Relaxed structures from a DFT study of the reaction C5H9O2* + H* → tBuCOOH at a full inhibitor layer of pivalic acid (bound by tBuCOOH + OH* → C5H9O2* + H2O; 2.8 per nm²) on amorphous SiO2 with 4.1 OH per nm²

They can include metastable forms and reference structures, such as a clean host or a free molecule. Learned potentials proposed many of the starting structures, and made any amorphous part.

A slab (C15H34O62Si29), relaxed in r2SCAN+rVV10 with the first 34 atoms held:
140
Lattice="12.0481 0 0 -0.1842 12.0409 0 0 0 30" pbc="T T F"
H 6.495 8.504 6
H 1.397 2.37 6.221
H 5.891 4.253 6.189
H 11.44 11.547 6.235
O 0.269 11.591 6.618
O 0.771 2.226 6.933
O 8.161 3.645 7.092
H 10.633 4.226 7.212
Si 6.606 3.958 7.436
Si 6.571 8.685 7.449
Si 0.771 0.764 7.654
O 7.192 10.182 7.744
H 2.94 4.14 7.884
Si 9.444 3.98 8.027
O 5.941 2.668 8.148
O 7.549 7.546 8.092
O 5.076 8.57 8.086
O 2.237 0.405 8.21
O 6.488 5.182 8.481
O 9.145 0.083 8.704
O 11.695 0.874 8.784
O 9.067 5.368 8.81
O 3.884 10.753 8.875
O 9.703 2.679 8.951
Si 7.654 6.183 8.968
Si 7.948 10.878 9.001
Si 3.326 0.06 9.346
Si 10.2 1.178 9.301
Si 4.285 9.267 9.312
O 8.806 9.659 9.647
O 2.968 8.441 9.835
O 6.863 11.426 10.101
O 5.329 9.28 10.562
O 2.308 11.819 10.685
Si 3.103 4.311 9.329
O 3.187 5.904 9.482
Si 5.383 2.481 9.632
O 4.48 1.148 9.663
O 4.446 3.722 10.021
O 1.883 3.613 10.127
O 6.72 2.548 10.527
O 7.345 6.407 10.544
Si 2.868 7.023 10.575
O 10.444 1.155 10.897
O 1.397 6.686 11.176
Si 9.086 9.466 11.259
O 11.823 3.375 11.497
Si 1.391 3.351 11.646
O 10.543 10.047 11.577
O 9.152 3.234 11.742
O 4.062 7.129 11.679
Si 7.089 11.59 11.708
Si 7.727 2.446 11.759
O 8.958 7.949 11.805
O 8.14 0.889 11.919
Si 10.579 2.439 11.88
Si 7.658 6.986 12.018
Si 4.993 8.44 11.968
Si 1.954 0.295 12.114
O 7.981 10.308 12.128
O 1.966 1.929 12.196
O 0.251 11.85 12.275
O 6.401 7.883 12.54
O 1.839 4.593 12.615
Si 1.215 6.108 12.697
Si 11.307 10.724 12.83
O 5.859 11.771 12.761
O 4.222 9.402 13.014
O 6.917 2.885 13.065
O 7.953 5.827 13.115
O 2.666 11.599 13.227
O 11.759 5.942 13.313
O 10.893 1.965 13.398
O 1.841 7.373 13.513
O 0.081 9.521 13.518
O 10.188 11.446 13.789
Si 3.4 10.395 14.017
Si 1.068 8.538 14.338
H 7.555 10.414 14.337
Si 10.2 0.906 14.399
Si 5.883 11.886 14.426
Si 7.428 2.457 14.541
O 8.731 1.506 14.646
Si 8.235 5.489 14.687
Si 11.349 6.236 14.865
O 2.31 9.486 14.853
O 4.501 11.184 14.935
O 6.242 1.392 14.999
O 9.753 6.002 15.006
O 7.162 11.037 14.958
O 7.869 3.939 15.121
O -0.013 7.683 15.281
O 2.037 5.419 15.424
O 7.197 6.484 15.5
H 5.296 8.113 15.472
O 0.504 11.787 15.471
O 10.837 0.843 15.918
O 11.931 5.107 15.935
H 2.59 2.649 16.001
H 0.858 2.326 16.142
C 1.206 4.933 16.153
H 4.394 6.798 16.233
C 11.657 12.022 16.242
C 4.947 7.719 16.428
H 7.305 9.16 16.612
H 10.588 9.608 16.636
C 1.745 2.64 16.691
C 7.113 6.488 16.859
H 4.255 8.444 16.862
H 9.396 10.833 17.121
H 3.634 4.552 17.236
C 1.531 4.027 17.322
H 0.992 9.905 17.265
C 6.114 7.498 17.392
C 10.33 10.344 17.401
H 1.948 1.907 17.475
O 7.822 5.784 17.533
C 6.905 8.808 17.562
C 11.466 11.369 17.595
H 11.534 3.568 17.921
H 6.238 9.583 17.946
C 2.829 4.511 17.968
C 0.706 10.658 17.999
H 1.534 11.363 18.088
C 0.398 3.984 18.346
H 7.726 8.673 18.269
H 10.173 9.813 18.342
H 10.323 0.87 18.377
H 2.705 5.506 18.399
C 11.241 0.354 18.654
H 0.169 4.982 18.725
H 5.09 6.07 18.671
H 12.024 1.099 18.804
H 3.117 3.825 18.768
C 5.618 7.021 18.756
H 0.563 10.167 18.963
H 0.702 3.365 19.192
H 4.93 7.76 19.171
H 6.448 6.884 19.447
H 10.893 11.88 19.603

A slab (C20H44O64Si29), relaxed in r2SCAN+rVV10 with the first 34 atoms held:
157
Lattice="12.0481 0 0 -0.1842 12.0409 0 0 0 30" pbc="T T F"
H 6.495 8.504 6
H 1.397 2.37 6.221
H 5.891 4.253 6.189
H 11.44 11.547 6.235
O 0.269 11.591 6.618
O 0.771 2.226 6.933
O 8.161 3.645 7.092
H 10.633 4.226 7.212
Si 6.606 3.958 7.436
Si 6.571 8.685 7.449
Si 0.771 0.764 7.654
O 7.192 10.182 7.744
H 2.94 4.14 7.884
Si 9.444 3.98 8.027
O 5.941 2.668 8.148
O 7.549 7.546 8.092
O 5.076 8.57 8.086
O 2.237 0.405 8.21
O 6.488 5.182 8.481
O 9.145 0.083 8.704
O 11.695 0.874 8.784
O 9.067 5.368 8.81
O 3.884 10.753 8.875
O 9.703 2.679 8.951
Si 7.654 6.183 8.968
Si 7.948 10.878 9.001
Si 3.326 0.06 9.346
Si 10.2 1.178 9.301
Si 4.285 9.267 9.312
O 8.806 9.659 9.647
O 2.968 8.441 9.835
O 6.863 11.426 10.101
O 5.329 9.28 10.562
O 2.308 11.819 10.685
Si 3.003 4.295 9.33
O 2.992 5.89 9.474
O 4.474 1.163 9.659
Si 5.355 2.519 9.66
O 4.376 3.749 9.987
O 1.796 3.571 10.135
O 7.318 6.458 10.52
Si 2.837 7.024 10.585
O 6.543 2.634 10.772
O 10.335 1.105 10.908
Si 9.189 9.487 11.219
O 1.402 6.783 11.307
O 10.665 10.032 11.494
O 11.742 3.271 11.57
O 4.133 7.033 11.579
Si 1.315 3.308 11.665
O 9.008 7.979 11.745
Si 7.087 11.506 11.7
O 9.045 3.176 11.8
Si 10.462 2.365 11.935
Si 4.977 8.391 11.919
Si 7.596 2.459 11.986
Si 7.678 7.071 11.96
Si 2.011 0.291 12.139
O 7.931 0.878 12.069
O 8.151 10.365 12.108
O 1.98 1.923 12.214
O 0.314 11.834 12.326
O 6.417 7.946 12.52
O 1.736 4.571 12.612
O 5.826 11.334 12.694
Si 1.205 6.101 12.784
Si 11.421 10.631 12.791
O 4.016 9.25 12.886
O 8.038 5.922 13.022
O 2.769 11.602 13.236
O 0.244 9.385 13.334
O 10.747 1.824 13.429
O 11.737 6.089 13.404
O 7.026 2.826 13.466
O 1.955 7.226 13.7
O 10.327 11.252 13.849
Si 3.377 10.286 13.961
H 7.849 10.211 14.16
Si 1.163 8.502 14.334
Si 5.93 11.331 14.343
Si 10.235 0.705 14.46
Si 8.515 5.785 14.557
O 8.709 1.086 14.805
Si 7.322 1.919 14.784
O 9.08 4.3 14.767
O 7.195 10.45 14.829
O 6.161 0.807 14.879
Si 11.282 6.549 14.907
O 9.701 6.858 14.903
O 2.301 9.495 14.887
O 4.568 10.728 14.948
H 5.193 7.755 15.236
O 7.185 6.266 15.412
O 0.098 7.853 15.384
O 0.767 12.009 15.427
O 1.609 5.014 15.489
H 9.295 3.964 15.666
O 10.959 0.735 15.939
H 4.316 6.367 15.895
O 11.541 5.423 16.093
C 4.789 7.319 16.149
C 0.06 0.07 16.231
O 7.156 2.776 16.173
C 0.764 5.017 16.351
H 4.018 7.993 16.53
H 7.054 8.884 16.575
C 6.993 6.228 16.747
H 11.05 9.639 16.805
O 9.18 3.006 17.096
C 8.005 2.755 17.228
C 5.877 7.15 17.211
H 1.487 10.113 17.206
H 1.92 2.748 17.413
H 3.065 4.084 17.379
H 9.836 10.799 17.374
O 7.695 5.567 17.476
C 6.57 8.502 17.473
H 6.825 0.382 17.636
C 10.825 10.383 17.571
C -0.148 11.487 17.615
H 5.307 2.388 17.822
C 1.023 4.689 17.806
H 5.815 9.231 17.779
C 2.183 3.697 17.887
H 2.315 6.446 17.939
C 1.218 10.884 17.927
H 1.998 11.647 17.9
H 11.446 3.259 18.008
H 7.31 8.409 18.271
H 8.433 0.401 18.389
H 10.775 0.996 18.411
H 4.715 5.707 18.351
C 1.434 6.036 18.435
H 0.623 6.763 18.367
C 7.408 0.767 18.475
C 7.368 2.309 18.525
C 11.825 4.15 18.503
H 11.019 4.883 18.511
C 5.279 6.627 18.515
H 10.801 9.876 18.538
C 5.918 2.779 18.635
H 5.868 3.867 18.62
C 11.705 0.489 18.669
H 0.439 1.242 18.777
H 2.432 3.505 18.933
H 4.592 7.373 18.92
H 1.198 10.441 18.925
H 6.056 6.429 19.254
H 6.977 0.372 19.398
H 0.025 3.894 19.537
H 1.671 5.879 19.49
H 5.501 2.428 19.581
H 9.23 2.482 19.633
H 11.394 12.034 19.634
C 8.198 2.828 19.697
H 8.205 3.919 19.703
H 7.767 2.472 20.634

A slab (C20H44O64Si29), relaxed in r2SCAN+rVV10 with the first 34 atoms held:
157
Lattice="12.0481 0 0 -0.1842 12.0409 0 0 0 30" pbc="T T F"
H 6.495 8.504 6
H 1.397 2.37 6.221
H 5.891 4.253 6.189
H 11.44 11.547 6.235
O 0.269 11.591 6.618
O 0.771 2.226 6.933
O 8.161 3.645 7.092
H 10.633 4.226 7.212
Si 6.606 3.958 7.436
Si 6.571 8.685 7.449
Si 0.771 0.764 7.654
O 7.192 10.182 7.744
H 2.94 4.14 7.884
Si 9.444 3.98 8.027
O 5.941 2.668 8.148
O 7.549 7.546 8.092
O 5.076 8.57 8.086
O 2.237 0.405 8.21
O 6.488 5.182 8.481
O 9.145 0.083 8.704
O 11.695 0.874 8.784
O 9.067 5.368 8.81
O 3.884 10.753 8.875
O 9.703 2.679 8.951
Si 7.654 6.183 8.968
Si 7.948 10.878 9.001
Si 3.326 0.06 9.346
Si 10.2 1.178 9.301
Si 4.285 9.267 9.312
O 8.806 9.659 9.647
O 2.968 8.441 9.835
O 6.863 11.426 10.101
O 5.329 9.28 10.562
O 2.308 11.819 10.685
Si 3.089 4.307 9.331
O 3.141 5.899 9.502
Si 5.378 2.486 9.633
O 4.477 1.151 9.662
O 4.44 3.729 10.015
O 1.874 3.594 10.123
O 6.704 2.553 10.546
O 7.33 6.416 10.536
Si 2.857 7.031 10.59
O 10.436 1.149 10.897
O 1.392 6.732 11.226
Si 9.086 9.462 11.259
O 11.813 3.368 11.495
Si 1.381 3.342 11.644
O 10.54 10.041 11.593
O 9.144 3.231 11.74
O 4.065 7.127 11.679
Si 7.09 11.585 11.708
Si 7.718 2.444 11.772
O 8.953 7.944 11.802
O 8.133 0.887 11.928
Si 10.569 2.433 11.881
Si 7.646 6.989 12.009
Si 4.991 8.442 11.968
Si 1.957 0.294 12.115
O 7.987 10.307 12.129
O 1.963 1.926 12.197
O 0.254 11.845 12.267
O 6.401 7.893 12.543
O 1.827 4.589 12.605
Si 1.211 6.098 12.723
Si 11.324 10.715 12.835
O 5.858 11.746 12.759
O 4.21 9.391 13.015
O 6.929 2.873 13.093
O 7.914 5.805 13.084
O 2.673 11.593 13.221
O 11.745 5.955 13.323
O 10.882 1.963 13.397
O 0.122 9.508 13.493
O 1.866 7.306 13.603
O 10.24 11.437 13.837
Si 3.401 10.394 14.018
Si 1.081 8.523 14.346
H 7.576 10.388 14.326
Si 10.234 0.907 14.429
Si 5.894 11.856 14.422
Si 7.45 2.436 14.566
Si 8.217 5.478 14.65
O 8.751 1.473 14.691
Si 11.295 6.281 14.857
O 2.312 9.485 14.861
O 4.506 11.167 14.939
O 6.268 1.353 14.995
O 9.689 6.109 14.951
O 7.157 10.983 14.957
O 7.947 3.923 15.106
O -0.031 7.708 15.283
O 0.86 0.039 15.402
H 4.959 7.692 15.438
O 7.108 6.406 15.469
O 1.915 5.161 15.554
O 10.906 0.885 15.936
O 11.77 5.173 15.98
C 12.021 0.151 16.21
H 4.318 6.225 16.186
C 1.008 4.924 16.314
C 4.69 7.231 16.39
H 6.727 9.093 16.601
H 10.885 9.729 16.611
C 7.031 6.409 16.807
H 3.876 7.814 16.828
H 1.838 2.41 17.105
H 1.34 10.103 17.09
H 7.583 0.429 17.234
H 4.991 0.835 17.175
O 5.867 3.322 17.346
H 3.148 3.578 17.294
H 9.698 10.88 17.258
C 5.875 7.216 17.357
C 10.675 10.424 17.427
O 7.871 5.848 17.484
C 6.412 8.649 17.547
C 11.778 11.493 17.556
H 11.42 3.163 17.703
C 2.192 3.253 17.705
C 1.169 4.391 17.724
C 1.077 10.839 17.848
H 1.877 11.583 17.873
H 5.611 9.271 17.954
H 2.678 5.906 18.131
C 6.582 2.797 18.175
H 7.762 4.273 18.236
H 7.252 8.663 18.244
C 7.525 0.509 18.321
C 5.036 0.843 18.263
C 11.884 3.937 18.315
H 11.179 4.765 18.393
H 10.632 9.848 18.355
H 10.684 0.972 18.456
C 1.725 5.572 18.541
H 1.027 6.413 18.543
H 4.197 1.441 18.622
H 5.119 5.601 18.594
H 4.73 11.862 18.628
C 11.602 0.429 18.676
H 8.473 0.894 18.694
H 2.354 2.903 18.727
O 7.681 3.388 18.658
C 5.47 6.629 18.71
H 7.192 11.543 18.721
H 0.354 1.151 18.837
C 6.361 1.408 18.765
H 1.035 10.342 18.819
H 4.664 7.228 19.137
H -0.001 3.532 19.316
H 6.31 6.629 19.405
H 1.88 5.254 19.574
H 11.275 11.91 19.603
C 6.348 1.506 20.296
H 5.552 2.17 20.641
H 6.168 0.515 20.717
H 7.298 1.88 20.677

A slab (C15H34O62Si29), relaxed in r2SCAN+rVV10 with the first 34 atoms held:
140
Lattice="12.0481 0 0 -0.1842 12.0409 0 0 0 30" pbc="T T F"
H 6.495 8.504 6
H 1.397 2.37 6.221
H 5.891 4.253 6.189
H 11.44 11.547 6.235
O 0.269 11.591 6.618
O 0.771 2.226 6.933
O 8.161 3.645 7.092
H 10.633 4.226 7.212
Si 6.606 3.958 7.436
Si 6.571 8.685 7.449
Si 0.771 0.764 7.654
O 7.192 10.182 7.744
H 2.94 4.14 7.884
Si 9.444 3.98 8.027
O 5.941 2.668 8.148
O 7.549 7.546 8.092
O 5.076 8.57 8.086
O 2.237 0.405 8.21
O 6.488 5.182 8.481
O 9.145 0.083 8.704
O 11.695 0.874 8.784
O 9.067 5.368 8.81
O 3.884 10.753 8.875
O 9.703 2.679 8.951
Si 7.654 6.183 8.968
Si 7.948 10.878 9.001
Si 3.326 0.06 9.346
Si 10.2 1.178 9.301
Si 4.285 9.267 9.312
O 8.806 9.659 9.647
O 2.968 8.441 9.835
O 6.863 11.426 10.101
O 5.329 9.28 10.562
O 2.308 11.819 10.685
Si 3.093 4.307 9.331
O 3.145 5.899 9.504
Si 5.379 2.485 9.632
O 4.477 1.151 9.663
O 4.443 3.729 10.017
O 1.878 3.588 10.118
O 6.713 2.552 10.533
O 7.335 6.412 10.539
Si 2.855 7.031 10.591
O 10.443 1.151 10.896
O 1.39 6.729 11.223
Si 9.084 9.463 11.259
O 11.818 3.374 11.491
Si 1.386 3.342 11.64
O 10.541 10.04 11.588
O 9.15 3.233 11.74
O 4.061 7.131 11.683
Si 7.09 11.59 11.709
Si 7.725 2.445 11.76
O 8.953 7.946 11.803
O 8.14 0.889 11.916
Si 10.577 2.437 11.877
Si 7.649 6.986 12.014
Si 4.992 8.443 11.969
Si 1.958 0.293 12.116
O 7.984 10.309 12.129
O 1.962 1.925 12.197
O 0.257 11.84 12.273
O 6.4 7.89 12.542
O 1.838 4.589 12.597
Si 1.215 6.096 12.723
Si 11.32 10.712 12.833
O 5.863 11.767 12.765
O 4.218 9.399 13.017
O 6.923 2.877 13.073
O 7.926 5.812 13.097
O 2.673 11.598 13.226
O 11.753 5.94 13.33
O 10.897 1.964 13.392
O 0.109 9.506 13.505
O 1.865 7.315 13.593
O 10.23 11.441 13.821
Si 3.404 10.397 14.021
Si 1.08 8.523 14.349
H 7.565 10.408 14.334
Si 10.224 0.911 14.411
Si 5.891 11.88 14.43
Si 7.444 2.448 14.546
O 8.747 1.495 14.652
Si 8.209 5.491 14.671
Si 11.309 6.261 14.867
O 2.312 9.487 14.858
O 4.509 11.177 14.94
O 6.258 1.383 15.005
O 9.706 6.07 14.975
O 7.17 11.027 14.958
O 7.889 3.934 15.116
O -0.024 7.693 15.286
H 5.01 7.774 15.425
O 1.937 5.157 15.474
O 7.129 6.448 15.476
O 0.633 11.999 15.498
O 10.869 0.876 15.927
O 11.81 5.149 15.984
C 11.923 0.069 16.241
C 1.056 4.868 16.247
H 4.307 6.365 16.219
C 4.726 7.359 16.392
H 10.715 9.644 16.419
H 6.852 9.116 16.507
H 1.868 2.285 16.799
C 7.032 6.438 16.832
H 3.94 7.989 16.815
H 3.2 3.428 16.973
H 9.487 10.785 17.004
H 1.126 9.966 17.131
C 10.435 10.303 17.244
C 2.276 3.075 17.433
C 5.918 7.327 17.352
O 7.804 5.811 17.512
C 6.524 8.736 17.474
C 11.538 11.343 17.535
H 11.536 2.984 17.602
C 1.277 4.223 17.603
H 5.764 9.421 17.857
C 0.792 10.645 17.914
H 2.824 5.69 18.052
H 10.295 9.684 18.132
H 1.589 11.371 18.081
C -0.025 3.733 18.228
H 7.371 8.738 18.163
H 10.357 0.766 18.402
H 2.511 2.647 18.409
H 11.319 4.55 18.381
C 1.892 5.327 18.481
H 1.205 6.171 18.588
C 11.264 0.224 18.666
H 5.108 5.806 18.679
C 5.498 6.823 18.733
H 0.643 10.074 18.833
H -0.009 0.946 18.921
H 4.717 7.472 19.134
H 0.192 3.283 19.199
H 6.342 6.821 19.421
H 2.096 4.925 19.476
H 10.877 11.662 19.553
